Relaxed structures: R-3m PtCoO2(01-12) on F-43m SiGe(110)

4 cells of PtCoO2(01-12) on 3 of SiGe(110), with [2-1-10] along [001]; the film is strained by −1.8% and −4.8% in the plane and +3.3% along its normal. The learned potential PET-MAD placed the film on the substrate, for up to three pairs of terminations. DFT then relaxed up to 6 Å on each side of the interface, with the rest of the substrate held and the rest of the film rigid, and the same atoms of each slab alone.

The strained slab of R-3m PtCoO2(01-12) alone (20 Co, 40 O and 20 Pt atoms), relaxed in r2SCAN+rVV10:
80
Lattice="0 5.5305 0 -11.7319 0 0 0 0 24" pbc="T T F"
O -11.718 0.647 6.545
O -5.852 0.647 6.545
O -11.718 3.412 6.545
O -5.852 3.412 6.545
Pt -9.892 0.647 7.215
Pt -4.026 0.647 7.215
Co -6.865 2.03 7.163
Co -0.999 2.03 7.163
Pt -9.892 3.413 7.215
Pt -4.026 3.413 7.215
Co -6.865 4.795 7.163
Co -0.999 4.795 7.163
O -8.001 0.647 7.763
O -2.135 0.647 7.763
O -8.001 3.412 7.763
O -2.135 3.412 7.763
O -6.384 2.03 8.974
O -0.518 2.03 8.974
O -6.384 4.795 8.974
O -0.518 4.795 8.974
Co -7.466 0.647 9.568
Co -1.6 0.647 9.568
Pt -10.401 2.03 9.596
Pt -4.535 2.03 9.596
Co -7.466 3.412 9.568
Co -1.6 3.412 9.567
Pt -10.401 4.795 9.597
Pt -4.535 4.795 9.596
O -8.545 2.03 10.194
O -2.679 2.03 10.194
O -8.545 4.795 10.194
O -2.679 4.795 10.194
O -6.909 0.647 11.392
O -1.043 0.647 11.392
O -6.909 3.412 11.392
O -1.043 3.412 11.392
Pt -10.921 0.647 12.002
Pt -5.055 0.647 12.002
Co -7.987 2.029 12.002
Co -2.121 2.029 12.002
Pt -10.921 3.412 12.002
Pt -5.055 3.412 12.002
Co -7.987 4.794 12.002
Co -2.121 4.794 12.002
O -9.067 0.647 12.606
O -3.201 0.647 12.606
O -9.067 3.412 12.606
O -3.201 3.412 12.606
O -7.424 2.029 13.795
O -1.558 2.029 13.795
O -7.424 4.794 13.795
O -1.558 4.794 13.795
Co -8.493 0.645 14.423
Co -2.627 0.645 14.423
Pt -11.429 2.027 14.38
Pt -5.564 2.027 14.38
Co -8.493 3.41 14.423
Co -2.627 3.41 14.423
Pt -11.429 4.793 14.38
Pt -5.564 4.793 14.38
O -9.573 2.028 15.024
O -3.707 2.028 15.024
O -9.573 4.793 15.024
O -3.707 4.793 15.024
O -7.931 0.644 16.227
O -2.065 0.644 16.227
O -7.931 3.409 16.227
O -2.065 3.409 16.227
Pt -6.04 0.646 16.765
Pt -0.174 0.646 16.765
Co -9.075 2.025 16.821
Co -3.209 2.025 16.821
Pt -6.04 3.411 16.765
Pt -0.174 3.411 16.765
Co -9.075 4.79 16.821
Co -3.209 4.79 16.821
O -10.088 0.643 17.449
O -4.223 0.643 17.449
O -10.088 3.408 17.449
O -4.223 3.408 17.449
